Relaxed structures from a DFT study of the N vacancy at the threading edge (a-type) dislocation in GaN (P63mc)

They can include metastable forms and reference structures, such as a clean host or a free molecule. Learned potentials proposed many of the starting structures, and made any amorphous part.

The defect in the dipole's cell (Ga340N339, charge +1), relaxed in r2SCAN:
679
Lattice="27.1054 0 -0.0001 1.511 27.6512 -0.0001 0 0 10.3674" pbc="T T T"
Ga 16.193 1.606 0.001
Ga 12.824 1.765 0.001
Ga 9.429 1.948 -0.001
Ga 17.972 9.805 0.003
Ga 21.072 9.775 0
Ga 14.908 9.939 0.003
Ga 11.893 10.126 0.001
Ga 19.516 12.545 0.007
Ga 16.487 12.684 0.008
Ga 13.494 12.89 0.004
Ga 10.522 13.12 0
Ga 21.022 15.28 0.011
Ga 18.028 15.402 0.026
Ga 15.061 15.654 0.011
Ga 12.069 15.859 0.006
Ga 9.04 16.013 0.001
Ga 19.551 18.101 0.011
Ga 16.668 18.404 0.031
Ga 13.667 18.605 0.015
Ga 10.608 18.747 0.006
Ga 7.501 18.816 0
Ga 18.644 21.052 0.005
Ga 15.478 21.301 0.027
Ga 9.107 21.546 0.002
Ga 12.303 21.454 0.008
Ga 21.045 23.665 0.022
Ga 17.513 23.881 0.026
Ga 24.568 23.927 -0.001
Ga 14.128 24.087 0.011
Ga 10.801 24.234 0.003
Ga 19.349 26.478 0.005
Ga 15.943 26.653 0.007
Ga 12.552 26.843 0.004
Ga 9.176 26.998 -0.001
N 25.952 7.148 1.949
N 2.091 7.364 1.947
N 5.21 7.798 1.946
N 6.779 7.807 1.947
N 17.976 9.819 1.948
N 21.075 9.785 1.944
N 24.166 9.866 1.94
N 11.878 10.144 1.946
N 27.207 10.058 1.936
N 3.033 10.379 1.917
N 8.943 10.417 1.922
N 5.987 10.651 1.895
N 19.523 12.569 1.941
N 22.567 12.593 1.933
N 16.502 12.71 1.95
N 25.577 12.782 1.931
N 13.507 12.915 1.949
N 1.432 13.071 1.929
N 10.531 13.135 1.939
N 4.435 13.295 1.923
N 7.525 13.315 1.926
N 21.028 15.312 1.927
N 24.016 15.481 1.921
N 26.969 15.788 1.929
N 12.084 15.88 1.948
N 2.883 15.993 1.931
N 9.055 16.032 1.94
N 5.967 16.07 1.935
N 19.562 18.14 1.904
N 22.475 18.147 1.892
N 25.363 18.504 1.917
N 1.285 18.7 1.931
N 4.382 18.804 1.939
N 7.508 18.823 1.944
N 10.618 18.759 1.95
N 18.563 21.131 1.926
N 23.479 21.175 1.891
N 26.596 21.351 1.942
N 2.688 21.49 1.945
N 5.901 21.556 1.95
N 19.522 1.526 1.964
N 16.196 1.581 1.967
N 22.857 1.572 1.962
N 12.824 1.741 1.966
N 26.251 1.729 1.96
N 2.562 1.915 1.963
N 9.426 1.925 1.967
N 5.998 2.09 1.972
N 17.883 4.276 1.96
N 21.164 4.263 1.958
N 24.471 4.336 1.957
N 14.59 4.368 1.961
N 0.73 4.498 1.959
N 11.247 4.532 1.964
N 4.169 4.71 1.968
N 7.821 4.726 1.971
N 19.524 7.011 1.953
N 22.731 7.034 1.951
N 16.324 7.074 1.955
N 13.123 7.211 1.956
N 9.894 7.411 1.952
N 14.906 9.956 1.95
N 18.044 15.444 1.957
N 15.079 15.684 1.955
N 16.684 18.44 1.971
N 13.677 18.622 1.957
N 15.478 21.298 1.98
N 12.307 21.45 1.962
N 9.111 21.541 1.955
N 21.031 23.624 1.992
N 17.516 23.87 1.988
N 24.568 23.903 1.962
N 14.134 24.062 1.971
N 27.966 24.09 1.954
N 4.204 24.23 1.956
N 10.807 24.214 1.964
N 7.509 24.273 1.959
N 19.353 26.45 1.976
N 22.715 26.453 1.969
N 15.947 26.627 1.971
N 26.144 26.639 1.961
N 2.448 26.82 1.96
N 12.557 26.814 1.968
N 5.835 26.973 1.964
N 9.183 26.971 1.966
Ga 19.916 19.956 2.505
Ga 22.15 19.972 2.464
Ga 17.853 0.669 2.593
Ga 21.194 0.67 2.589
Ga 14.476 0.822 2.595
Ga 24.588 0.828 2.589
Ga 0.892 1.007 2.59
Ga 11.087 1.005 2.595
Ga 4.311 1.177 2.588
Ga 7.682 1.176 2.59
Ga 16.219 3.434 2.592
Ga 19.521 3.378 2.591
Ga 22.831 3.423 2.589
Ga 12.884 3.585 2.592
Ga 26.186 3.569 2.588
Ga 2.484 3.756 2.592
Ga 9.501 3.77 2.595
Ga 5.997 3.97 2.594
Ga 17.909 6.121 2.592
Ga 21.134 6.107 2.59
Ga 14.687 6.214 2.592
Ga 24.373 6.178 2.587
Ga 0.528 6.335 2.586
Ga 11.45 6.375 2.59
Ga 3.818 6.534 2.587
Ga 8.174 6.553 2.59
Ga 19.518 8.848 2.594
Ga 16.401 8.915 2.597
Ga 22.648 8.87 2.591
Ga 25.755 8.984 2.589
Ga 13.323 9.055 2.596
Ga 1.699 9.189 2.59
Ga 10.29 9.244 2.595
Ga 4.609 9.554 2.583
Ga 7.376 9.569 2.585
Ga 17.977 11.648 2.599
Ga 21.055 11.61 2.593
Ga 24.128 11.695 2.587
Ga 14.942 11.797 2.599
Ga 27.15 11.898 2.584
Ga 11.942 11.994 2.594
Ga 3.005 12.198 2.584
Ga 8.97 12.238 2.589
Ga 5.985 12.406 2.586
Ga 19.508 14.379 2.601
Ga 22.571 14.405 2.585
Ga 16.492 14.538 2.605
Ga 25.581 14.61 2.578
Ga 13.516 14.76 2.598
Ga 1.436 14.9 2.581
Ga 10.523 14.966 2.593
Ga 4.444 15.098 2.587
Ga 7.503 15.118 2.59
Ga 21.028 17.107 2.571
Ga 18.054 17.259 2.618
Ga 24.014 17.299 2.557
Ga 15.114 17.525 2.608
Ga 26.939 17.623 2.576
Ga 12.104 17.715 2.599
Ga 2.862 17.814 2.583
Ga 5.951 17.89 2.588
Ga 9.046 17.854 2.593
Ga 16.963 20.259 2.63
Ga 25.097 20.32 2.564
Ga 1.132 20.523 2.578
Ga 13.839 20.452 2.605
Ga 4.314 20.631 2.584
Ga 10.682 20.588 2.595
Ga 7.503 20.651 2.589
Ga 19.16 22.897 2.603
Ga 22.921 22.934 2.573
Ga 15.752 23.122 2.602
Ga 26.333 23.168 2.576
Ga 2.572 23.319 2.582
Ga 12.426 23.282 2.596
Ga 5.868 23.389 2.586
Ga 9.142 23.375 2.591
Ga 21.034 25.54 2.591
Ga 17.603 25.712 2.601
Ga 24.479 25.736 2.588
Ga 14.205 25.898 2.598
Ga 27.893 25.921 2.586
Ga 4.173 26.07 2.587
Ga 7.508 26.117 2.589
Ga 10.837 26.056 2.593
N 22.828 3.441 4.55
N 26.177 3.587 4.549
N 17.913 6.125 4.545
N 21.127 6.113 4.543
N 14.712 6.213 4.545
N 24.347 6.183 4.54
N 0.446 6.327 4.535
N 11.536 6.362 4.541
N 3.56 6.492 4.516
N 8.438 6.51 4.519
N 19.515 8.844 4.539
N 16.403 8.906 4.54
N 22.641 8.865 4.534
N 13.342 9.041 4.538
N 25.738 8.972 4.53
N 1.66 9.169 4.525
N 10.333 9.221 4.532
N 4.537 9.54 4.495
N 7.453 9.555 4.498
N 17.967 11.634 4.537
N 21.053 11.598 4.532
N 24.135 11.679 4.525
N 14.94 11.785 4.541
N 27.155 11.884 4.524
N 11.942 11.976 4.537
N 3.001 12.194 4.516
N 8.978 12.233 4.522
N 5.987 12.371 4.506
N 19.499 14.353 4.53
N 22.58 14.379 4.517
N 16.497 14.535 4.544
N 25.588 14.6 4.517
N 13.517 14.747 4.543
N 1.441 14.892 4.521
N 10.522 14.957 4.535
N 4.451 15.083 4.521
N 7.498 15.103 4.525
N 21.013 17.031 4.5
N 23.993 17.29 4.491
N 26.919 17.616 4.521
N 12.12 17.707 4.546
N 2.856 17.808 4.527
N 9.048 17.847 4.538
N 5.948 17.885 4.532
N 20.271 19.867 4.545
N 21.83 19.874 4.532
N 24.941 20.312 4.526
N 28.186 20.524 4.535
N 4.298 20.635 4.539
N 7.504 20.655 4.544
N 22.868 22.959 4.547
N 26.306 23.179 4.544
N 2.561 23.335 4.545
N 5.866 23.403 4.548
N 17.849 0.688 4.561
N 21.197 0.693 4.557
N 14.477 0.84 4.56
N 24.586 0.854 4.552
N 0.889 1.034 4.553
N 11.09 1.026 4.559
N 4.315 1.209 4.559
N 7.678 1.206 4.561
N 16.22 3.448 4.553
N 19.52 3.392 4.552
N 12.893 3.597 4.554
N 2.47 3.77 4.556
N 9.516 3.78 4.56
N 5.997 4.029 4.57
N 18.111 17.271 4.557
N 15.153 17.519 4.553
N 17.162 20.26 4.597
N 13.908 20.449 4.563
N 10.704 20.589 4.551
N 19.216 22.901 4.59
N 15.785 23.129 4.569
N 12.441 23.292 4.56
N 9.146 23.387 4.552
N 21.034 25.568 4.569
N 17.612 25.721 4.57
N 24.471 25.757 4.556
N 14.211 25.916 4.563
N 27.887 25.946 4.551
N 4.174 26.096 4.552
N 7.508 26.137 4.554
N 10.836 26.078 4.559
Ga 4.884 7.715 5.08
Ga 7.11 7.729 5.083
Ga 22.421 18.112 5.125
Ga 23.219 21.142 5.145
Ga 16.192 1.608 5.184
Ga 19.522 1.55 5.182
Ga 22.861 1.603 5.18
Ga 12.824 1.765 5.185
Ga 26.25 1.758 5.18
Ga 2.558 1.94 5.18
Ga 9.429 1.947 5.183
Ga 5.998 2.125 5.178
Ga 17.883 4.29 5.181
Ga 21.162 4.279 5.179
Ga 14.595 4.382 5.18
Ga 24.465 4.355 5.176
Ga 0.711 4.512 5.173
Ga 11.266 4.543 5.177
Ga 4.123 4.738 5.18
Ga 7.869 4.753 5.182
Ga 19.522 7.012 5.181
Ga 22.719 7.036 5.178
Ga 16.334 7.073 5.181
Ga 25.909 7.148 5.174
Ga 13.168 7.208 5.179
Ga 1.945 7.354 5.174
Ga 10.044 7.399 5.178
Ga 17.972 9.806 5.187
Ga 21.073 9.773 5.183
Ga 14.91 9.943 5.186
Ga 24.163 9.853 5.18
Ga 27.193 10.046 5.177
Ga 11.894 10.128 5.184
Ga 3.011 10.376 5.172
Ga 8.968 10.414 5.176
Ga 5.989 10.574 5.162
Ga 19.517 12.543 5.189
Ga 22.577 12.568 5.181
Ga 16.495 12.694 5.191
Ga 25.587 12.766 5.174
Ga 13.498 12.894 5.188
Ga 1.442 13.059 5.174
Ga 10.524 13.122 5.184
Ga 4.45 13.266 5.176
Ga 7.512 13.285 5.179
Ga 21.034 15.264 5.179
Ga 18.056 15.429 5.19
Ga 24.02 15.465 5.164
Ga 15.075 15.663 5.197
Ga 26.98 15.771 5.171
Ga 12.076 15.862 5.19
Ga 2.895 15.975 5.176
Ga 9.044 16.014 5.185
Ga 5.967 16.056 5.18
Ga 19.662 18.142 5.242
Ga 16.731 18.42 5.206
Ga 25.33 18.484 5.164
Ga 13.698 18.605 5.198
Ga 1.273 18.687 5.174
Ga 10.621 18.747 5.19
Ga 4.378 18.798 5.179
Ga 7.505 18.816 5.184
Ga 15.575 21.293 5.188
Ga 26.515 21.345 5.154
Ga 12.336 21.45 5.19
Ga 2.664 21.495 5.174
Ga 9.117 21.544 5.185
Ga 5.895 21.561 5.18
Ga 21.038 23.695 5.189
Ga 17.535 23.879 5.198
Ga 24.556 23.919 5.177
Ga 14.141 24.078 5.193
Ga 27.959 24.11 5.176
Ga 4.203 24.25 5.178
Ga 10.807 24.23 5.187
Ga 7.508 24.289 5.182
Ga 19.349 26.487 5.187
Ga 22.723 26.493 5.182
Ga 15.946 26.653 5.191
Ga 26.146 26.67 5.181
Ga 2.449 26.85 5.18
Ga 12.555 26.839 5.187
Ga 5.838 26.999 5.18
Ga 9.177 26.996 5.183
Ga 18.914 21.081 5.273
N 22.451 18.089 7.046
N 19.522 1.524 7.148
N 22.856 1.571 7.146
N 26.251 1.727 7.144
N 2.562 1.914 7.147
N 17.883 4.275 7.143
N 21.164 4.262 7.141
N 24.471 4.335 7.141
N 14.59 4.367 7.145
N 0.73 4.497 7.143
N 11.248 4.531 7.147
N 19.523 7.009 7.137
N 22.731 7.032 7.134
N 16.324 7.073 7.139
N 25.953 7.147 7.133
N 13.123 7.211 7.139
N 2.091 7.364 7.13
N 9.894 7.411 7.135
N 5.211 7.798 7.129
N 6.78 7.807 7.131
N 17.976 9.817 7.132
N 21.075 9.781 7.128
N 24.167 9.863 7.124
N 14.907 9.957 7.133
N 11.878 10.145 7.129
N 27.207 10.058 7.12
N 3.033 10.38 7.101
N 8.943 10.418 7.105
N 5.987 10.651 7.079
N 19.522 12.561 7.125
N 22.568 12.585 7.116
N 16.505 12.712 7.132
N 25.576 12.78 7.114
N 13.509 12.917 7.132
N 1.431 13.072 7.112
N 10.533 13.136 7.122
N 4.435 13.296 7.107
N 7.525 13.315 7.11
N 21.029 15.288 7.105
N 18.057 15.442 7.124
N 24.013 15.471 7.098
N 15.085 15.687 7.14
N 26.965 15.79 7.112
N 12.088 15.881 7.132
N 2.881 15.994 7.115
N 9.056 16.033 7.124
N 5.967 16.071 7.119
N 16.706 18.434 7.144
N 25.342 18.505 7.106
N 13.689 18.622 7.14
N 1.278 18.701 7.115
N 4.38 18.805 7.122
N 7.509 18.823 7.128
N 10.623 18.759 7.133
N 23.393 21.169 7.078
N 15.514 21.301 7.138
N 12.32 21.449 7.142
N 26.589 21.36 7.105
N 2.685 21.491 7.125
N 9.115 21.54 7.137
N 5.902 21.555 7.132
N 24.559 23.889 7.143
N 27.965 24.089 7.137
N 4.204 24.229 7.139
N 10.81 24.212 7.147
N 7.51 24.273 7.143
N 26.143 26.634 7.145
N 2.448 26.819 7.143
N 5.835 26.972 7.147
N 9.183 26.97 7.15
N 16.197 1.579 7.151
N 12.826 1.737 7.15
N 9.427 1.924 7.151
N 5.998 2.09 7.155
N 4.169 4.71 7.152
N 7.821 4.726 7.154
N 19.622 18.185 7.198
N 18.798 21.055 7.241
N 21.039 23.623 7.173
N 17.536 23.84 7.168
N 14.141 24.056 7.155
N 19.355 26.446 7.159
N 22.715 26.452 7.154
N 15.953 26.618 7.156
N 12.559 26.811 7.151
Ga 17.852 0.666 7.777
Ga 21.194 0.669 7.774
Ga 14.479 0.816 7.778
Ga 24.587 0.826 7.773
Ga 0.892 1.007 7.773
Ga 11.088 1.003 7.778
Ga 4.311 1.177 7.772
Ga 7.683 1.176 7.774
Ga 16.219 3.433 7.776
Ga 19.521 3.377 7.775
Ga 22.831 3.422 7.772
Ga 12.885 3.583 7.776
Ga 26.186 3.567 7.772
Ga 2.484 3.755 7.776
Ga 9.502 3.769 7.779
Ga 5.997 3.97 7.778
Ga 17.908 6.12 7.776
Ga 21.134 6.106 7.774
Ga 14.687 6.213 7.776
Ga 24.373 6.177 7.771
Ga 0.528 6.335 7.769
Ga 11.451 6.375 7.773
Ga 3.818 6.534 7.771
Ga 8.175 6.553 7.774
Ga 19.518 8.846 7.778
Ga 16.4 8.913 7.78
Ga 22.649 8.868 7.775
Ga 25.756 8.982 7.773
Ga 13.323 9.055 7.78
Ga 1.699 9.188 7.773
Ga 10.29 9.244 7.778
Ga 4.609 9.555 7.767
Ga 7.376 9.57 7.768
Ga 17.975 11.644 7.783
Ga 21.055 11.604 7.777
Ga 24.13 11.69 7.772
Ga 14.943 11.798 7.781
Ga 27.15 11.897 7.768
Ga 11.943 11.994 7.777
Ga 3.005 12.199 7.768
Ga 8.97 12.239 7.773
Ga 5.985 12.407 7.77
Ga 19.505 14.365 7.785
Ga 22.573 14.39 7.771
Ga 16.497 14.539 7.785
Ga 25.583 14.604 7.764
Ga 13.519 14.762 7.782
Ga 1.435 14.901 7.765
Ga 10.525 14.967 7.777
Ga 4.444 15.099 7.77
Ga 7.504 15.119 7.774
Ga 21.03 17.049 7.784
Ga 18.055 17.237 7.793
Ga 24.024 17.264 7.759
Ga 15.123 17.527 7.791
Ga 26.936 17.623 7.763
Ga 12.109 17.717 7.782
Ga 2.86 17.815 7.768
Ga 5.95 17.891 7.771
Ga 9.048 17.855 7.776
Ga 22.431 19.773 7.81
Ga 16.971 20.255 7.778
Ga 25.134 20.332 7.756
Ga 1.134 20.525 7.76
Ga 13.854 20.453 7.78
Ga 4.314 20.632 7.766
Ga 10.688 20.589 7.776
Ga 7.505 20.652 7.771
Ga 19.189 22.896 7.813
Ga 22.906 22.951 7.779
Ga 15.761 23.121 7.788
Ga 26.333 23.174 7.763
Ga 2.572 23.319 7.766
Ga 12.43 23.281 7.779
Ga 5.869 23.389 7.77
Ga 9.144 23.375 7.774
Ga 21.036 25.54 7.778
Ga 17.61 25.696 7.78
Ga 24.478 25.731 7.77
Ga 14.207 25.895 7.78
Ga 27.894 25.921 7.77
Ga 4.173 26.07 7.77
Ga 7.508 26.116 7.773
Ga 10.838 26.055 7.776
Ga 19.678 19.742 8.362
N 22.039 19.895 9.591
N 17.849 0.681 9.745
N 21.194 0.687 9.742
N 14.478 0.839 9.743
N 24.586 0.856 9.736
N 0.889 1.037 9.737
N 11.089 1.028 9.742
N 4.315 1.21 9.743
N 7.678 1.208 9.745
N 16.221 3.446 9.737
N 19.52 3.389 9.736
N 22.827 3.44 9.734
N 12.894 3.597 9.737
N 26.176 3.588 9.732
N 2.47 3.771 9.74
N 9.516 3.78 9.744
N 17.913 6.124 9.729
N 21.127 6.112 9.727
N 14.712 6.212 9.728
N 24.346 6.183 9.724
N 0.445 6.327 9.719
N 11.536 6.361 9.724
N 3.559 6.493 9.7
N 8.438 6.51 9.703
N 19.515 8.844 9.722
N 16.403 8.905 9.724
N 22.64 8.866 9.718
N 13.34 9.038 9.722
N 25.736 8.974 9.714
N 1.659 9.17 9.708
N 10.332 9.22 9.715
N 4.537 9.539 9.679
N 7.452 9.554 9.681
N 17.967 11.634 9.722
N 21.052 11.602 9.716
N 24.13 11.685 9.71
N 14.933 11.777 9.723
N 27.152 11.885 9.708
N 11.938 11.973 9.721
N 3 12.194 9.699
N 8.976 12.232 9.705
N 5.986 12.371 9.69
N 19.492 14.361 9.716
N 22.568 14.396 9.703
N 16.479 14.517 9.724
N 25.582 14.601 9.701
N 13.505 14.74 9.726
N 1.44 14.89 9.704
N 10.516 14.954 9.718
N 4.449 15.082 9.704
N 7.495 15.101 9.709
N 20.992 17.069 9.696
N 18.015 17.216 9.72
N 23.978 17.292 9.684
N 15.108 17.506 9.734
N 26.923 17.612 9.703
N 12.1 17.703 9.727
N 2.857 17.806 9.71
N 9.04 17.845 9.72
N 5.946 17.884 9.715
N 16.963 20.244 9.738
N 25.044 20.326 9.702
N 13.849 20.45 9.739
N 28.215 20.526 9.715
N 4.305 20.635 9.721
N 10.684 20.589 9.732
N 7.5 20.655 9.726
N 22.891 22.965 9.742
N 26.32 23.184 9.73
N 2.566 23.337 9.729
N 12.431 23.296 9.744
N 5.866 23.404 9.731
N 9.143 23.389 9.736
N 17.611 25.713 9.749
N 24.476 25.76 9.737
N 14.207 25.92 9.745
N 27.891 25.95 9.734
N 4.175 26.098 9.736
N 7.508 26.138 9.738
N 10.834 26.081 9.742
N 5.997 4.03 9.754
N 19.197 22.86 9.781
N 15.765 23.128 9.758
N 21.029 25.545 9.756
Ga 4.884 7.715 10.264
Ga 7.11 7.729 10.266
Ga 5.988 10.574 10.345
Ga 22.406 18.157 10.346
Ga 25.335 18.485 10.346
Ga 23.318 21.142 10.313
Ga 19.521 1.548 10.366
Ga 22.86 1.601 10.364
Ga 26.25 1.759 10.363
Ga 2.558 1.941 10.363
Ga 5.997 2.126 10.362
Ga 17.883 4.289 10.365
Ga 21.162 4.279 10.363
Ga 14.595 4.381 10.364
Ga 24.465 4.355 10.36
Ga 0.711 4.513 10.357
Ga 11.266 4.542 10.36
Ga 4.122 4.739 10.364
Ga 7.868 4.754 10.366
Ga 19.522 7.012 10.365
Ga 22.718 7.037 10.362
Ga 16.335 7.072 10.365
Ga 25.908 7.149 10.358
Ga 13.167 7.206 10.363
Ga 1.944 7.355 10.357
Ga 10.043 7.398 10.361
Ga 24.161 9.856 10.364
Ga 27.192 10.047 10.361
Ga 3.011 10.376 10.356
Ga 8.967 10.413 10.36
Ga 22.572 12.577 10.366
Ga 25.586 12.768 10.36
Ga 1.442 13.058 10.358
Ga 4.449 13.265 10.359
Ga 7.511 13.284 10.362
Ga 24.017 15.473 10.359
Ga 26.979 15.769 10.356
Ga 2.894 15.974 10.36
Ga 5.965 16.055 10.363
Ga 1.276 18.687 10.358
Ga 4.378 18.797 10.362
Ga 26.563 21.353 10.359
Ga 2.678 21.497 10.36
Ga 5.897 21.562 10.364
Ga 27.967 24.117 10.361
Ga 4.206 24.252 10.363
Ga 7.507 24.291 10.366
Ga 22.722 26.485 10.366
Ga 26.148 26.673 10.365
Ga 2.45 26.852 10.364
Ga 5.839 27.001 10.364
